Relaxed crystal structures

CoNiAl2 (P4/mmm), no spin, relaxed in r2SCAN:
{"group": "P4/mmm", "cell": {"a": 2.824, "c": 5.771}, "sites": [["Ni", "1a", 0, 0, 0], ["Co", "1b", 0, 0, 0.5], ["Al", "2h", 0.5, 0.5, 0.2531]]}

FeNiAl2 (P4/mmm), relaxed in r2SCAN:
{"group": "P4/mmm", "cell": {"a": 2.873, "c": 5.699}, "sites": [["Ni", "1a", 0, 0, 0], ["Fe", "1b", 0, 0, 0.5], ["Al", "2h", 0.5, 0.5, 0.2582]]}

CoNiAl2 (P4/mmm), relaxed in r2SCAN:
{"group": "P4/mmm", "cell": {"a": 4.012, "c": 2.896}, "sites": [["Ni", "1a", 0, 0, 0], ["Co", "1c", 0.5, 0.5, 0], ["Al", "2e", 0, 0.5, 0.5]]}

TiNi2Al5 (P4/mmm), relaxed in r2SCAN:
{"group": "P4/mmm", "cell": {"a": 3.897, "c": 7.226}, "sites": [["Ti", "1a", 0, 0, 0], ["Al", "1c", 0.5, 0.5, 0], ["Al", "4i", 0, 0.5, 0.287], ["Ni", "1b", 0, 0, 0.5], ["Ni", "1d", 0.5, 0.5, 0.5]]}

Co2Ni3Al6 (P4/mmm), relaxed in r2SCAN:
{"group": "P4/mmm", "cell": {"a": 4.025, "c": 8.523}, "sites": [["Ni", "1c", 0.5, 0.5, 0], ["Ni", "2g", 0, 0, 0.3352], ["Co", "2h", 0.5, 0.5, 0.3263], ["Al", "4i", 0, 0.5, 0.1609], ["Al", "2e", 0, 0.5, 0.5]]}

CoNiAl2 (P4/mmm), relaxed in r2SCAN:
{"group": "P4/mmm", "cell": {"a": 4.043, "c": 8.587}, "sites": [["Co", "1a", 0, 0, 0], ["Ni", "1c", 0.5, 0.5, 0], ["Ni", "2g", 0, 0, 0.3327], ["Co", "2h", 0.5, 0.5, 0.3331], ["Al", "4i", 0, 0.5, 0.1667], ["Al", "2e", 0, 0.5, 0.5]]}

FeCoNi2Al4 (P4/mmm), relaxed in r2SCAN:
{"group": "P4/mmm", "cell": {"a": 4.061, "c": 5.718}, "sites": [["Co", "1a", 0, 0, 0], ["Ni", "1c", 0.5, 0.5, 0], ["Ni", "1b", 0, 0, 0.5], ["Fe", "1d", 0.5, 0.5, 0.5], ["Al", "4i", 0, 0.5, 0.252]]}

FeCoNi2Al4 (P4/mmm), relaxed in r2SCAN:
{"group": "P4/mmm", "cell": {"a": 4.02, "c": 5.907}, "sites": [["Co", "1a", 0, 0, 0], ["Ni", "1c", 0.5, 0.5, 0], ["Ni", "1b", 0, 0, 0.5], ["Fe", "1d", 0.5, 0.5, 0.5], ["Al", "4i", 0, 0.5, 0.2437]]}
